Relaxed structures from a DFT study of C on O's site next to a vacancy of O in Ga2O3 (C2/m); at a 4-fold site of O and a 3-fold site of O

They can include metastable forms, forms that only their symmetry keeps from distorting, and reference structures, such as a clean host or a free molecule. Many lattices were held, and may come from another functional. Learned potentials proposed many of the starting structures, and made any amorphous part.

A supercell with the defect (1 C, 32 Ga and 46 O atoms, charge -2), relaxed in r2SCAN:
79
Lattice="-7.5171 -1.5199 5.6388 -6.1283 7.5996 -0.0022 -4.7395 -7.5996 -5.6432" pbc="T T T"
O -8.876 -3.042 -5.299
Ga -6.965 -6.05 -4.583
Ga -7 -3.04 -4.595
O -5.038 -6.058 -4.314
O -11.127 -1.46 -4.26
Ga -10.215 -3.028 -3.99
Ga -10.137 0.053 -3.961
O -7.291 -7.567 -3.445
O -7.339 -4.541 -3.445
O -7.339 -1.525 -3.439
O -9.527 3.05 -2.349
O -9.712 -6.071 -2.235
O -9.751 -3.01 -2.209
O -3.634 -1.593 -2.178
O -9.74 0.071 -2.178
Ga -6.752 -4.283 -1.65
Ga -6.769 -1.814 -1.654
Ga -12.95 0.113 -1.676
Ga -6.824 1.385 -1.675
Ga -12.916 -2.983 -1.628
O -12.014 1.662 -1.48
O -5.847 -0.171 -1.403
O -5.851 2.957 -1.389
O -11.962 -4.544 -1.341
O -11.969 -1.434 -1.342
Ga -10.031 -7.599 -1.071
Ga -10.027 -4.551 -1.062
Ga -3.693 -3.119 -1.013
Ga -10.052 -1.47 -1.037
Ga -3.957 -0.039 -1.021
Ga -10.067 1.623 -1.013
O -8.171 -4.555 -0.362
O -14.295 -3.048 -0.362
O -8.184 -1.55 -0.359
O -14.288 0.007 -0.372
O -2.037 0.051 -0.368
O -8.079 1.375 -0.353
O -8 4.743 -0.392
O -10.212 -6.081 0.31
O -16.339 -1.507 0.345
O -4.126 1.536 0.347
C -10.188 3.09 0.275
O -10.252 -3.062 0.363
O -4.051 -1.423 0.396
O -10.233 -0.066 0.384
Ga -8.354 -3.034 1.032
Ga -8.327 -0.019 1.017
Ga -14.459 1.518 1.035
Ga -8.294 6.118 1.041
Ga -14.467 -1.538 1.054
Ga -8.429 3.027 1.112
O -12.597 -4.566 1.394
O -6.464 -3.01 1.361
O -12.563 -1.545 1.382
O -6.419 -0.027 1.405
O -12.589 1.497 1.406
O -6.48 3.05 1.382
Ga -11.549 -6.069 1.609
Ga -5.476 1.528 1.639
Ga -11.526 3.045 1.58
Ga -11.571 -3.062 1.675
Ga -5.402 -1.54 1.652
Ga -11.569 -0.008 1.656
O -8.675 -4.557 2.193
O -8.73 -1.53 2.215
O -14.813 -0.03 2.187
O -8.66 1.457 2.255
O -8.6 4.639 2.25
O -11.12 -0.049 3.439
O -11.161 3.023 3.429
O -11.044 6.077 3.427
Ga -14.246 3.022 3.935
Ga -8.221 -1.517 3.973
Ga -8.199 1.519 4.009
O -13.308 4.589 4.228
O -7.201 -0.008 4.276
Ga -11.464 1.497 4.566
Ga -11.428 4.555 4.57
O -9.574 1.53 5.272

A supercell with the defect (1 C, 32 Ga and 46 O atoms, charge -2), relaxed in HSE06:
79
Lattice="-7.5171 -1.5199 5.6388 -6.1283 7.5996 -0.0022 -4.7395 -7.5996 -5.6432" pbc="T T T"
O -8.874 -3.042 -5.289
Ga -6.963 -6.054 -4.583
Ga -6.999 -3.043 -4.593
O -5.034 -6.06 -4.316
O -11.122 -1.462 -4.263
Ga -10.219 -3.027 -3.99
Ga -10.145 0.051 -3.962
O -7.32 -4.544 -3.45
O -7.263 -7.566 -3.443
O -7.32 -1.528 -3.442
O -9.546 3.049 -2.358
O -9.736 -6.067 -2.236
O -9.774 -3.009 -2.207
O -3.663 -1.6 -2.177
O -9.766 0.071 -2.178
Ga -6.758 -4.292 -1.652
Ga -6.774 -1.807 -1.653
Ga -12.944 0.112 -1.673
Ga -6.818 1.386 -1.671
Ga -12.912 -2.982 -1.624
O -12.021 1.661 -1.472
O -5.852 -0.171 -1.397
O -5.855 2.96 -1.383
O -11.968 -4.542 -1.338
O -11.975 -1.435 -1.335
Ga -10.032 -7.598 -1.072
Ga -10.031 -4.549 -1.06
Ga -3.677 -3.127 -1.021
Ga -10.058 -1.467 -1.032
Ga -3.962 -0.044 -1.017
Ga -10.066 1.627 -1.015
O -8.179 -4.554 -0.367
O -14.299 -3.047 -0.372
O -8.192 -1.554 -0.362
O -14.291 0.01 -0.383
O -2.038 0.054 -0.378
O -8.079 1.36 -0.364
O -7.997 4.76 -0.408
O -10.21 -6.081 0.319
C -10.176 3.092 0.276
O -10.253 -3.067 0.38
O -16.337 -1.504 0.358
O -4.048 -1.413 0.411
O -10.233 -0.075 0.4
O -4.126 1.537 0.357
Ga -8.349 -3.034 1.035
Ga -8.324 -0.018 1.017
Ga -14.454 1.519 1.037
Ga -8.293 6.117 1.041
Ga -14.467 -1.538 1.058
Ga -8.431 3.026 1.132
O -6.455 -3.01 1.35
O -12.593 -4.569 1.385
O -12.561 -1.549 1.38
O -6.414 -0.024 1.402
O -12.581 1.495 1.396
O -6.477 3.052 1.378
Ga -11.555 -6.071 1.602
Ga -5.409 -1.537 1.649
Ga -5.481 1.529 1.639
Ga -11.527 3.043 1.574
Ga -11.581 -3.066 1.675
Ga -11.578 -0.012 1.657
O -8.648 -4.558 2.196
O -8.701 -1.53 2.22
O -14.786 -0.03 2.191
O -8.639 1.457 2.262
O -8.581 4.64 2.255
O -11.148 -0.053 3.44
O -11.182 3.021 3.426
O -11.068 6.079 3.425
Ga -14.234 3.027 3.938
Ga -8.213 -1.515 3.979
Ga -8.193 1.518 4.015
O -13.306 4.592 4.234
O -7.204 -0.006 4.285
Ga -11.467 1.494 4.564
Ga -11.427 4.555 4.565
O -9.577 1.529 5.262

A supercell with the defect (1 C, 32 Ga and 46 O atoms, charge -2), relaxed in PBEsol:
79
Lattice="-7.5171 -1.5199 5.6388 -6.1283 7.5996 -0.0022 -4.7395 -7.5996 -5.6432" pbc="T T T"
O -8.877 -3.043 -5.3
Ga -6.964 -6.05 -4.579
Ga -6.999 -3.041 -4.592
O -5.035 -6.06 -4.315
O -11.127 -1.461 -4.261
Ga -10.215 -3.028 -3.989
Ga -10.138 0.051 -3.96
O -7.296 -7.567 -3.445
O -7.341 -4.541 -3.443
O -7.341 -1.528 -3.437
O -9.519 3.047 -2.352
O -9.706 -6.07 -2.237
O -9.745 -3.01 -2.209
O -3.634 -1.593 -2.179
O -9.735 0.071 -2.177
Ga -6.766 -1.813 -1.653
Ga -12.95 0.113 -1.677
Ga -6.824 1.386 -1.676
Ga -6.748 -4.284 -1.649
Ga -12.916 -2.982 -1.631
O -12.014 1.662 -1.479
O -5.848 -0.17 -1.403
O -5.854 2.958 -1.389
O -11.963 -4.542 -1.339
O -11.971 -1.433 -1.341
Ga -10.031 -7.599 -1.075
Ga -10.026 -4.551 -1.066
Ga -3.701 -3.119 -1.02
Ga -10.053 -1.47 -1.037
Ga -3.959 -0.037 -1.022
Ga -10.066 1.622 -1.015
O -8.169 -4.553 -0.361
O -14.294 -3.048 -0.362
O -8.183 -1.55 -0.357
O -14.288 0.008 -0.372
O -2.037 0.05 -0.367
O -8.077 1.377 -0.351
O -8.003 4.738 -0.391
O -10.212 -6.081 0.307
O -16.339 -1.509 0.345
O -4.126 1.537 0.347
C -10.188 3.09 0.27
O -10.253 -3.061 0.363
O -4.053 -1.425 0.395
O -10.233 -0.063 0.385
Ga -8.352 -3.034 1.034
Ga -8.326 -0.017 1.022
Ga -14.458 1.518 1.037
Ga -8.296 6.117 1.043
Ga -14.466 -1.54 1.058
Ga -8.43 3.03 1.108
O -12.595 -4.569 1.399
O -6.46 -3.01 1.353
O -12.56 -1.545 1.382
O -6.418 -0.025 1.407
O -12.586 1.497 1.407
O -6.48 3.051 1.383
Ga -11.548 -6.071 1.609
Ga -5.477 1.529 1.64
Ga -11.525 3.044 1.579
Ga -11.573 -3.064 1.674
Ga -5.405 -1.539 1.652
Ga -11.57 -0.009 1.657
O -8.679 -4.558 2.193
O -8.735 -1.529 2.216
O -14.817 -0.031 2.188
O -8.609 4.639 2.249
O -8.668 1.461 2.255
O -11.116 -0.048 3.44
O -11.158 3.024 3.427
O -11.04 6.077 3.426
Ga -14.249 3.023 3.935
Ga -8.22 -1.516 3.973
Ga -8.197 1.52 4.007
O -13.31 4.588 4.226
O -7.203 -0.007 4.276
Ga -11.466 1.498 4.563
Ga -11.428 4.555 4.566
O -9.573 1.53 5.273

A supercell with the defect (1 C, 32 Ga and 46 O atoms, charge -2), relaxed in RPBE:
79
Lattice="-7.5171 -1.5199 5.6388 -6.1283 7.5996 -0.0022 -4.7395 -7.5996 -5.6432" pbc="T T T"
O -8.887 -3.042 -5.311
Ga -6.974 -6.045 -4.562
Ga -7.009 -3.04 -4.574
O -5.04 -6.062 -4.313
O -11.141 -1.459 -4.246
Ga -10.218 -3.029 -3.994
Ga -10.13 0.05 -3.96
O -7.356 -7.571 -3.442
O -7.373 -4.538 -3.416
O -7.377 -1.524 -3.418
O -9.476 3.045 -2.355
O -9.659 -6.074 -2.249
O -9.695 -3.011 -2.227
O -3.586 -1.584 -2.191
O -9.673 0.07 -2.188
Ga -12.961 0.108 -1.684
Ga -6.835 1.387 -1.681
Ga -6.703 -4.275 -1.634
Ga -12.92 -2.986 -1.638
Ga -6.738 -1.818 -1.648
O -11.997 1.647 -1.508
O -11.959 -1.435 -1.364
O -5.836 -0.161 -1.415
O -5.848 2.959 -1.399
O -11.953 -4.543 -1.348
Ga -10.026 -7.6 -1.084
Ga -10.005 -4.553 -1.085
Ga -10.034 -1.474 -1.059
Ga -3.735 -3.112 -1.029
Ga -3.946 -0.027 -1.035
Ga -10.06 1.617 -1.02
O -8.142 -4.555 -0.358
O -8.161 -1.545 -0.354
O -14.278 0.004 -0.361
O -2.031 0.047 -0.356
O -8.009 4.714 -0.372
O -14.281 -3.05 -0.347
O -8.067 1.399 -0.333
C -10.222 3.091 0.248
O -10.22 -6.078 0.294
O -10.256 -3.059 0.338
O -16.349 -1.514 0.33
O -4.135 1.54 0.337
O -4.074 -1.438 0.369
O -10.24 -0.055 0.361
Ga -8.359 -3.032 1.035
Ga -8.337 -0.014 1.031
Ga -14.467 1.519 1.041
Ga -8.312 6.113 1.048
Ga -14.47 -1.543 1.064
Ga -8.455 3.037 1.085
O -12.601 -4.566 1.429
O -6.47 -3.008 1.376
O -12.56 -1.541 1.387
O -6.429 -0.026 1.423
O -12.595 1.498 1.426
O -6.498 3.052 1.399
Ga -11.542 -6.072 1.615
Ga -5.479 1.532 1.637
Ga -11.524 3.045 1.581
Ga -11.558 -3.06 1.667
Ga -5.399 -1.539 1.657
Ga -11.559 -0.003 1.655
O -8.729 -4.553 2.194
O -8.79 -1.53 2.218
O -14.861 -0.031 2.189
O -8.729 1.466 2.255
O -8.672 4.636 2.253
O -11.063 -0.04 3.43
O -11.103 3.027 3.419
O -10.996 6.076 3.421
Ga -14.269 3.017 3.932
Ga -8.23 -1.518 3.967
Ga -8.207 1.525 3.999
O -13.311 4.583 4.215
O -7.201 -0.007 4.255
Ga -11.455 1.504 4.554
Ga -11.421 4.555 4.56
O -9.563 1.533 5.289
